Relaxed structures from a DFT study of SiH4 adsorbed on Rh(111) precovered with 1.3 acac per nm²

They can include metastable forms and reference structures, such as a clean host or a free molecule. Learned potentials proposed many of the starting structures, and made any amorphous part.

A slab (C10H18O4Rh100Si), relaxed in rev-vdW-DF2 with the first 50 atoms held:
133
Lattice="13.4753 0 0 -6.7377 11.67 0 0 0 27.5" pbc="T T F"
Rh 0 1.556 6
Rh 2.695 1.556 6
Rh 5.39 1.556 6
Rh 8.085 1.556 6
Rh 10.78 1.556 6
Rh -1.347 3.89 6
Rh 1.348 3.89 6
Rh 4.043 3.89 6
Rh 6.738 3.89 6
Rh 9.433 3.89 6
Rh -2.695 6.224 6
Rh 0 6.224 6
Rh 2.695 6.224 6
Rh 5.39 6.224 6
Rh 8.085 6.224 6
Rh -4.043 8.558 6
Rh -1.347 8.558 6
Rh 1.348 8.558 6
Rh 4.043 8.558 6
Rh 6.738 8.558 6
Rh -5.39 10.892 6
Rh -2.695 10.892 6
Rh 0 10.892 6
Rh 2.695 10.892 6
Rh 5.39 10.892 6
Rh 1.348 0.778 8.2
Rh 4.043 0.778 8.2
Rh 6.738 0.778 8.2
Rh 9.433 0.778 8.2
Rh 12.128 0.778 8.2
Rh 0 3.112 8.2
Rh 2.695 3.112 8.2
Rh 5.39 3.112 8.2
Rh 8.085 3.112 8.2
Rh 10.78 3.112 8.2
Rh -1.347 5.446 8.2
Rh 1.348 5.446 8.2
Rh 4.043 5.446 8.2
Rh 6.738 5.446 8.2
Rh 9.433 5.446 8.2
Rh -2.695 7.78 8.2
Rh 0 7.78 8.2
Rh 2.695 7.78 8.2
Rh 5.39 7.78 8.2
Rh 8.085 7.78 8.2
Rh -4.043 10.114 8.2
Rh -1.347 10.114 8.2
Rh 1.348 10.114 8.2
Rh 4.043 10.114 8.2
Rh 6.738 10.114 8.2
Rh 4.045 2.332 10.349
Rh -1.35 6.996 10.349
Rh -0.005 9.335 10.349
Rh 8.087 0.008 10.356
Rh 10.785 0.02 10.386
Rh 1.362 2.316 10.386
Rh 6.713 2.323 10.399
Rh 9.433 2.339 10.375
Rh 12.122 2.316 10.37
Rh -0.004 4.658 10.35
Rh 2.693 4.67 10.355
Rh 5.399 4.671 10.353
Rh 8.11 4.652 10.389
Rh 10.782 4.663 10.357
Rh -4.028 7.004 10.419
Rh 1.318 6.986 10.398
Rh 4.037 7.003 10.355
Rh 6.753 7.001 10.358
Rh -5.383 9.341 10.373
Rh -2.713 9.326 10.371
Rh 2.694 9.338 10.351
Rh 5.393 9.341 10.352
Rh -6.716 11.654 10.389
Rh -4.04 11.664 10.359
Rh -1.352 11.667 10.354
Rh 8.054 1.546 12.52
Rh 0.016 1.564 12.517
Rh -1.321 3.871 12.539
Rh 1.364 3.912 12.513
Rh 6.731 3.913 12.53
Rh 4.058 3.952 12.517
Rh 2.689 6.238 12.529
Rh 5.388 6.238 12.526
Rh 8.071 6.219 12.527
Rh -2.679 6.288 12.548
Rh -1.319 8.605 12.508
Rh 1.356 8.574 12.526
Rh 4.039 8.561 12.522
Rh 6.707 8.55 12.516
Rh -2.672 10.887 12.543
Rh 0.029 10.892 12.516
Rh 2.695 10.879 12.527
Rh 5.388 10.88 12.522
Rh 10.788 1.544 12.599
Rh 2.702 1.641 12.552
Rh 5.374 1.573 12.61
Rh -0.008 6.235 12.611
Rh -4.047 8.571 12.597
Rh 9.442 3.893 12.704
Rh -5.382 10.907 12.716
O -1.462 5.894 14.249
O 3.925 1.259 14.254
C -1.673 4.543 14.492
C -3.027 11.574 14.492
O 10.537 1.843 14.615
C 10.343 4.247 14.643
O -4.303 8.886 14.611
C -4.487 11.29 14.653
C 9.818 2.925 14.835
C -5.033 9.973 14.814
H 1.678 0.442 15.105
H 9.76 5.065 15.086
H 7.972 1.882 15.238
H 0.325 4.197 15.237
H 6.609 8.907 15.209
H -1.028 11.236 15.235
C -0.715 3.957 15.505
H -2.173 9.89 15.541
C -2.066 10.982 15.499
C 8.56 2.723 15.642
H -0.838 2.867 15.566
C 7.17 9.772 15.599
H 6.526 10.662 15.575
H 7.935 3.625 15.668
H -2.412 7.317 16.272
H -0.928 4.398 16.498
H 8.721 6.632 16.495
H -2.285 11.4 16.5
H 7.436 9.55 16.647
H 8.853 2.457 16.674
Si -3.586 7.256 17.183
H -3.951 8.62 17.661
H -3.239 6.418 18.371

A slab (C10H18O4Rh100Si), relaxed in rev-vdW-DF2 with the first 50 atoms held:
133
Lattice="13.4753 0 0 -6.7377 11.67 0 0 0 27.5" pbc="T T F"
Rh 0 1.556 6
Rh 2.695 1.556 6
Rh 5.39 1.556 6
Rh 8.085 1.556 6
Rh 10.78 1.556 6
Rh -1.347 3.89 6
Rh 1.348 3.89 6
Rh 4.043 3.89 6
Rh 6.738 3.89 6
Rh 9.433 3.89 6
Rh -2.695 6.224 6
Rh 0 6.224 6
Rh 2.695 6.224 6
Rh 5.39 6.224 6
Rh 8.085 6.224 6
Rh -4.043 8.558 6
Rh -1.347 8.558 6
Rh 1.348 8.558 6
Rh 4.043 8.558 6
Rh 6.738 8.558 6
Rh -5.39 10.892 6
Rh -2.695 10.892 6
Rh 0 10.892 6
Rh 2.695 10.892 6
Rh 5.39 10.892 6
Rh 1.348 0.778 8.2
Rh 4.043 0.778 8.2
Rh 6.738 0.778 8.2
Rh 9.433 0.778 8.2
Rh 12.128 0.778 8.2
Rh 0 3.112 8.2
Rh 2.695 3.112 8.2
Rh 5.39 3.112 8.2
Rh 8.085 3.112 8.2
Rh 10.78 3.112 8.2
Rh -1.347 5.446 8.2
Rh 1.348 5.446 8.2
Rh 4.043 5.446 8.2
Rh 6.738 5.446 8.2
Rh 9.433 5.446 8.2
Rh -2.695 7.78 8.2
Rh 0 7.78 8.2
Rh 2.695 7.78 8.2
Rh 5.39 7.78 8.2
Rh 8.085 7.78 8.2
Rh -4.043 10.114 8.2
Rh -1.347 10.114 8.2
Rh 1.348 10.114 8.2
Rh 4.043 10.114 8.2
Rh 6.738 10.114 8.2
Rh 4.044 2.338 10.35
Rh -1.354 6.996 10.348
Rh -4.042 11.666 10.349
Rh 8.085 0.003 10.355
Rh 10.789 0.01 10.389
Rh 1.342 2.333 10.351
Rh 6.742 2.339 10.352
Rh 9.437 2.339 10.37
Rh 12.11 2.32 10.367
Rh -0.005 4.663 10.354
Rh 2.693 4.675 10.354
Rh 5.401 4.676 10.357
Rh 8.108 4.668 10.422
Rh 10.782 4.66 10.358
Rh 1.317 6.989 10.399
Rh 4.042 7.004 10.356
Rh 6.751 7.003 10.379
Rh 9.428 6.975 10.397
Rh -2.7 9.329 10.355
Rh -0.002 9.338 10.353
Rh 2.702 9.338 10.355
Rh 5.414 9.32 10.391
Rh 8.088 9.326 10.357
Rh -6.722 11.653 10.389
Rh -1.376 11.657 10.398
Rh 8.057 1.542 12.514
Rh 0.011 1.577 12.515
Rh 2.707 1.614 12.512
Rh 5.39 1.577 12.525
Rh -1.315 3.876 12.545
Rh 1.372 3.898 12.515
Rh 4.05 3.904 12.527
Rh 6.717 3.881 12.527
Rh 2.687 6.23 12.528
Rh 5.357 6.218 12.519
Rh -2.669 6.295 12.535
Rh -4.029 8.57 12.533
Rh -1.314 8.604 12.507
Rh 1.361 8.579 12.53
Rh 4.033 8.562 12.528
Rh -0.002 10.899 12.53
Rh 2.684 10.878 12.527
Rh 5.396 10.886 12.523
Rh 10.789 1.543 12.6
Rh -0.011 6.238 12.611
Rh 8.092 6.225 12.588
Rh -2.711 10.919 12.605
Rh -5.386 10.975 12.557
Rh 9.448 3.875 12.685
Rh 6.746 8.566 12.725
O -1.477 5.915 14.264
O -4.174 10.597 14.257
C -1.691 4.562 14.495
C -4.363 9.24 14.493
O 10.532 1.859 14.606
C 10.326 4.263 14.628
O 7.888 6.524 14.618
C 7.659 8.924 14.664
C 9.799 2.94 14.805
C 7.141 7.597 14.826
H 9.724 5.081 15.045
H 7.074 9.734 15.122
H 7.961 1.875 15.189
H 0.303 4.21 15.25
H 5.314 6.508 15.188
H -2.342 8.93 15.188
C -0.739 3.968 15.51
H -3.459 7.578 15.539
C -3.371 8.669 15.481
C 8.526 2.735 15.587
H -0.86 2.878 15.563
H 7.89 3.631 15.577
C 5.87 7.366 15.604
H 5.22 8.25 15.609
H -0.959 4.403 16.503
H -3.567 9.102 16.48
H 8.795 2.496 16.632
H 6.139 7.111 16.645
H 10.016 5.63 17.506
H 7.685 5.045 17.901
H 8.4 7.364 18.059
Si 8.798 5.949 18.305
H 9.092 5.762 19.753

A slab (C10H18O4Rh100Si), relaxed in rev-vdW-DF2 with the first 50 atoms held:
133
Lattice="13.4753 0 0 -6.7377 11.67 0 0 0 27.5" pbc="T T F"
Rh 0 1.556 6
Rh 2.695 1.556 6
Rh 5.39 1.556 6
Rh 8.085 1.556 6
Rh 10.78 1.556 6
Rh -1.347 3.89 6
Rh 1.348 3.89 6
Rh 4.043 3.89 6
Rh 6.738 3.89 6
Rh 9.433 3.89 6
Rh -2.695 6.224 6
Rh 0 6.224 6
Rh 2.695 6.224 6
Rh 5.39 6.224 6
Rh 8.085 6.224 6
Rh -4.043 8.558 6
Rh -1.347 8.558 6
Rh 1.348 8.558 6
Rh 4.043 8.558 6
Rh 6.738 8.558 6
Rh -5.39 10.892 6
Rh -2.695 10.892 6
Rh 0 10.892 6
Rh 2.695 10.892 6
Rh 5.39 10.892 6
Rh 1.348 0.778 8.2
Rh 4.043 0.778 8.2
Rh 6.738 0.778 8.2
Rh 9.433 0.778 8.2
Rh 12.128 0.778 8.2
Rh 0 3.112 8.2
Rh 2.695 3.112 8.2
Rh 5.39 3.112 8.2
Rh 8.085 3.112 8.2
Rh 10.78 3.112 8.2
Rh -1.347 5.446 8.2
Rh 1.348 5.446 8.2
Rh 4.043 5.446 8.2
Rh 6.738 5.446 8.2
Rh 9.433 5.446 8.2
Rh -2.695 7.78 8.2
Rh 0 7.78 8.2
Rh 2.695 7.78 8.2
Rh 5.39 7.78 8.2
Rh 8.085 7.78 8.2
Rh -4.043 10.114 8.2
Rh -1.347 10.114 8.2
Rh 1.348 10.114 8.2
Rh 4.043 10.114 8.2
Rh 6.738 10.114 8.2
Rh 4.044 2.338 10.35
Rh -1.353 6.996 10.348
Rh -4.042 11.666 10.349
Rh 8.085 0.003 10.355
Rh 10.789 0.01 10.39
Rh 1.342 2.333 10.351
Rh 6.742 2.339 10.352
Rh 9.436 2.34 10.371
Rh 12.11 2.319 10.367
Rh -0.005 4.662 10.353
Rh 2.693 4.674 10.354
Rh 5.401 4.676 10.357
Rh 8.108 4.668 10.421
Rh 10.782 4.66 10.358
Rh 1.317 6.989 10.399
Rh 4.042 7.004 10.356
Rh 6.751 7.003 10.378
Rh 9.429 6.975 10.396
Rh -2.7 9.329 10.355
Rh -0.002 9.338 10.353
Rh 2.702 9.338 10.355
Rh 5.413 9.32 10.391
Rh 8.088 9.326 10.357
Rh -6.722 11.653 10.389
Rh -1.376 11.657 10.398
Rh 8.056 1.543 12.514
Rh 0.011 1.577 12.514
Rh 2.706 1.614 12.513
Rh 5.39 1.577 12.525
Rh -1.317 3.876 12.543
Rh 1.372 3.898 12.515
Rh 4.05 3.904 12.527
Rh 6.717 3.881 12.526
Rh 2.687 6.23 12.529
Rh 5.357 6.218 12.519
Rh -2.668 6.295 12.536
Rh -4.029 8.57 12.533
Rh -1.314 8.604 12.507
Rh 1.361 8.579 12.53
Rh 4.033 8.561 12.529
Rh -0.002 10.899 12.53
Rh 2.684 10.878 12.527
Rh 5.396 10.886 12.523
Rh 10.788 1.543 12.601
Rh -0.01 6.238 12.611
Rh 8.092 6.226 12.582
Rh -2.711 10.919 12.606
Rh -5.386 10.974 12.557
Rh 9.449 3.876 12.689
Rh 6.744 8.565 12.725
O -1.472 5.911 14.265
O -4.177 10.596 14.258
C -1.687 4.558 14.495
C -4.365 9.239 14.492
O 10.525 1.858 14.607
C 10.33 4.263 14.636
O 7.897 6.519 14.608
C 7.658 8.919 14.663
C 9.796 2.941 14.808
C 7.15 7.587 14.832
H 9.727 5.085 15.047
H 7.071 9.724 15.125
H 7.942 1.897 15.167
H 0.316 4.185 15.214
H 5.333 6.492 15.221
H -2.349 8.929 15.206
H -0.855 2.865 15.548
C -0.724 3.954 15.493
H -3.469 7.574 15.536
C -3.381 8.666 15.486
C 8.519 2.74 15.585
H 7.897 3.645 15.593
C 5.896 7.346 15.633
H 5.245 8.23 15.663
H -0.919 4.39 16.49
H -3.587 9.092 16.486
H 8.784 2.473 16.624
H 6.193 7.08 16.663
H 8.633 5.875 17.495
H -2.442 6.257 17.599
H 10.115 4.111 18.276
Si 9.88 5.582 18.259
H 9.741 6.08 19.656
